Relaxed crystal structures

Ti4CrCuGe5 (I222), relaxed in r2SCAN:
{"group": "I222", "cell": {"a": 7.887, "b": 16.42, "c": 5.153}, "sites": [["Ti", "8k", 0.105, 0.1416, 0.7492], ["Ti", "8k", 0.2364, 0.439, 0.7507], ["Cr", "4g", 0, 0.3034, 0], ["Cu", "4h", 0, 0.2993, 0.5], ["Ge", "2a", 0, 0, 0], ["Ge", "2c", 0, 0, 0.5], ["Ge", "8k", 0.0957, 0.5763, 0.7496], ["Ge", "8k", 0.2033, 0.7876, 0.7515]]}
